Relaxed crystal structures

TaO(AsO4) (Pca21), relaxed in r2SCAN:
{"group": "Pca2_1", "cell": {"a": 13.44, "b": 5.378, "c": 11.665}, "sites": [["Ta", "4a", 0.0453, 0.0108, 0], ["Ta", "4a", 0.2055, 0.51, 0.12], ["As", "4a", 0.11, 0.475, 0.4071], ["As", "4a", 0.139, 0.0187, 0.7129], ["O", "4a", 0.0338, 0.9453, 0.6431], ["O", "4a", 0.0218, 0.6853, 0.4331], ["O", "4a", 0.0737, 0.1864, 0.4396], ["O", "4a", 0.1042, 0.7121, 0.0552], ["O", "4a", 0.1154, 0.981, 0.8532], ["O", "4a", 0.1349, 0.4783, 0.2662], ["O", "4a", 0.1469, 0.2118, 0.0642], ["O", "4a", 0.1757, 0.3101, 0.6863], ["O", "4a", 0.2282, 0.8146, 0.6814], ["O", "4a", 0.2149, 0.5487, 0.4771]]}

TaO(AsO4) (P41212), relaxed in r2SCAN:
{"group": "P4_12_12", "cell": {"a": 9.257, "c": 5.094}, "sites": [["Ta", "4a", 0.1013, 0.1013, 0], ["As", "4a", 0.7146, 0.7146, 0], ["O", "4a", 0.4591, 0.4591, 0], ["O", "8b", 0.2535, 0.1729, 0.2503], ["O", "8b", 0.9585, 0.2392, 0.1542]]}

TaO(AsO4) (C2/c), relaxed in r2SCAN:
{"group": "C2/c", "cell": {"a": 7.693, "b": 7.567, "c": 7.51, "beta": 119.49}, "sites": [["Ta", "4b", 0, 0.5, 0], ["As", "4e", 0, 0.1184, 0.25], ["O", "4e", 0, 0.5583, 0.25], ["O", "8f", 0.2015, -0.011, 0.3461], ["O", "8f", -0.0098, 0.2441, 0.0592]]}

TaO(AsO4) (Pnma), relaxed in r2SCAN:
{"group": "Pnma", "cell": {"a": 7.525, "b": 6.668, "c": 7.655}, "sites": [["Ta", "4c", 0.1105, 0.25, 0.2606], ["As", "4c", 0.8758, 0.25, 0.8734], ["O", "4c", 0.6865, 0.25, -0.0079], ["O", "4c", 0.0582, 0.25, 1.0009], ["O", "8d", 0.8787, 0.4514, 0.7441], ["O", "4c", 0.3672, 0.25, 0.1917]]}

TaO(AsO4) (Pnma), relaxed in r2SCAN:
{"group": "Pnma", "cell": {"a": 5.41, "b": 6.619, "c": 12.07}, "sites": [["Ta", "4c", 0.2366, 0.75, 0.3564], ["As", "4c", 0.7229, 0.75, 0.5538], ["O", "4c", 0.5338, 0.75, 0.2713], ["O", "4c", 0.5638, 0.25, 0.954], ["O", "4c", 0.0631, 0.25, 0.0015], ["O", "8d", 0.7379, 0.0487, 0.1366]]}

TaO(AsO4) (P21/c), relaxed in r2SCAN:
{"group": "P2_1/c", "cell": {"a": 6.61, "b": 5.403, "c": 13.674, "beta": 118.02}, "sites": [["Ta", "4e", 0.1097, 0.2361, 0.3565], ["As", "4e", 0.3046, 0.7228, 0.5535], ["O", "4e", 0.0133, 0.533, 0.2713], ["O", "4e", 0.1785, 0.719, 0.1328], ["O", "4e", 0.2246, 0.5648, 0.9536], ["O", "4e", 0.2437, 0.0636, 0.0015], ["O", "4e", 0.4126, 0.2436, 0.8606]]}
